Relaxed structures from a DFT study of a recoiling C atom in SiC (F-43m); bonded to 4 Si, 184-atom cell at 0 K, 48° from pointing at a bonded neighbour, on a line that passes 0.7 Å from the C atom 4.3 Å ahead

They can include metastable forms, forms that only their symmetry keeps from distorting, and reference structures, such as a clean host or a free molecule. Many lattices were held, and may come from another functional. Learned potentials proposed many of the starting structures, and made any amorphous part.

A supercell after a recoil (92 C and 92 Si atoms), relaxed in r2SCAN:
184
Lattice="-10.8899 4.3559 6.5339 2.178 2.178 13.0678 0 13.0678 4.3559" pbc="T T T"
Si 0.134 2.261 2.06
C -1.003 1.072 3.194
C -3.252 3.225 3.254
C -1.076 5.399 3.267
Si -2.133 2.148 4.323
Si 0.013 8.528 4.284
Si -4.344 4.304 4.357
Si 0.016 4.319 4.364
Si -2.174 6.473 4.361
C -5.425 3.218 5.436
C -1.068 3.223 5.446
C -7.7 5.393 5.536
C -3.254 5.387 5.451
C -5.444 7.556 5.454
C -1.076 7.563 5.462
C -3.267 9.722 5.455
C -1.201 11.938 5.491
Si -6.531 4.292 6.542
Si -2.162 4.299 6.541
Si -4.356 6.465 6.542
Si 0.016 6.469 6.546
Si -2.19 8.641 6.549
Si -6.513 8.664 6.532
Si -4.337 10.838 6.537
Si -2.2 13.074 6.537
Si 0.014 2.14 6.552
Si -8.819 6.6 6.655
Si -0.298 11.016 6.846
C -3.242 3.208 7.634
C 1.107 3.213 7.64
C -5.441 5.377 7.625
C -1.07 5.379 7.636
C -3.265 7.544 7.632
C -7.59 7.609 7.638
C -5.417 9.745 7.621
C -7.585 11.905 7.597
C -3.253 11.938 7.633
C -5.396 14.104 7.587
C -1.183 9.703 7.731
Si -4.349 4.29 8.713
Si 0.023 4.292 8.734
Si -6.557 6.454 8.698
Si -2.169 6.462 8.72
Si -4.358 8.636 8.717
Si -0.001 8.645 8.741
Si -8.675 8.687 8.721
Si -10.872 10.809 8.68
Si -6.498 10.834 8.705
Si -8.662 12.989 8.677
Si -4.334 13.023 8.708
Si -6.471 15.187 8.664
Si -2.235 10.835 8.782
Si 0.002 13.076 8.757
C -7.72 5.345 9.694
C -9.759 11.864 9.745
C -7.501 14.06 9.698
C -1.041 3.197 9.84
C -3.252 5.371 9.806
C 1.109 5.371 9.827
C -5.448 7.54 9.798
C -1.082 7.547 9.814
C -9.767 7.624 9.82
C -3.29 9.724 9.837
C 1.087 9.737 9.813
C -7.581 9.753 9.802
C -5.402 11.911 9.794
C -1.096 11.941 9.816
C -3.229 14.116 9.78
Si -6.577 4.286 10.834
Si -8.58 15.123 10.776
Si -2.153 4.289 10.901
Si -8.713 6.468 10.858
Si -4.353 6.459 10.885
Si 0.012 6.466 10.901
Si -6.516 8.64 10.889
Si -2.175 8.641 10.9
Si -8.675 10.815 10.885
Si -4.352 10.823 10.91
Si 0.002 10.84 10.894
Si -6.482 12.996 10.865
Si -2.172 13.025 10.903
Si -4.33 15.196 10.883
Si -10.708 17.155 11.062
C -9.498 13.789 11.694
C -5.464 5.372 11.949
C -7.562 16.197 11.933
C -9.791 5.421 12.004
C -1.059 5.37 11.989
C -3.257 7.545 11.98
C -7.614 7.552 11.966
C 1.086 7.585 11.972
C -5.425 9.719 11.988
C -1.088 9.746 11.978
C -9.779 9.754 11.989
C -7.545 11.87 11.966
C -3.254 11.921 11.987
C 1.099 11.923 11.979
C -5.407 14.083 11.969
C -1.072 14.107 11.991
C 1.217 3.164 12.086
C -10.005 14.94 12.212
Si -8.879 17.15 12.896
Si -4.356 4.295 13.052
Si 0.054 4.288 13.078
Si -6.528 6.467 13.058
Si -2.162 6.466 13.068
Si -8.696 8.645 13.068
Si -4.34 8.637 13.071
Si -0.002 8.661 13.068
Si -6.494 10.799 13.076
Si -2.169 10.83 13.074
Si -8.621 12.889 13.08
Si -4.336 13.005 13.074
Si 0.016 13.011 13.077
Si -6.507 15.16 13.051
Si -2.149 15.189 13.091
C -3.269 5.394 14.146
C 1.087 5.444 14.138
C -7.627 14.086 14.142
C -5.443 16.264 14.147
C -7.609 5.381 14.158
C -5.439 7.558 14.152
C -1.093 7.574 14.162
C -7.61 9.736 14.163
C -3.261 9.739 14.161
C 1.099 9.74 14.153
C -9.797 11.92 14.171
C -5.43 11.916 14.163
C -1.072 11.917 14.163
C -3.25 14.098 14.165
C 1.118 14.082 14.172
C -9.839 16.3 14.289
Si -2.162 4.317 15.223
Si -4.351 6.478 15.244
Si 0.005 6.497 15.243
Si -6.524 13.008 15.246
Si -4.347 15.189 15.244
Si -8.693 6.468 15.256
Si -6.524 8.643 15.251
Si -2.185 8.655 15.259
Si -8.699 10.816 15.266
Si -4.345 10.826 15.254
Si 0.011 10.823 15.251
Si -2.159 13.009 15.251
Si -8.718 15.17 15.264
Si 0.073 15.172 15.303
C -5.422 5.39 16.334
C -7.604 7.556 16.345
C -5.44 9.737 16.341
C -1.082 9.739 16.341
C -7.614 11.926 16.331
C -3.252 11.916 16.337
C -5.434 14.099 16.33
C -1.061 14.086 16.346
C -7.622 16.271 16.326
C -3.254 16.272 16.334
C -3.282 7.567 16.358
C 1.12 11.897 16.355
Si -6.527 6.466 17.436
Si -6.52 10.841 17.416
Si -2.178 10.819 17.43
Si -8.706 13.011 17.423
Si -4.338 13.011 17.418
Si -0.002 12.982 17.443
Si -6.522 15.191 17.416
Si -2.155 15.19 17.421
Si -8.703 17.369 17.423
Si -8.678 8.632 17.458
Si -4.39 8.651 17.467
C -7.625 9.787 18.492
C -5.424 11.921 18.502
C -7.609 14.095 18.502
C -3.241 14.097 18.504
C -5.43 16.274 18.507
C -1.083 16.307 18.501
Si -8.711 10.862 19.577
Si -6.51 13.008 19.586
Si -8.697 15.18 19.592
Si -4.325 15.189 19.587
Si -6.515 17.363 19.602
C -7.6 11.916 20.67
C -7.597 16.252 20.676
Si -8.68 17.329 21.771
C -7.564 18.371 22.825
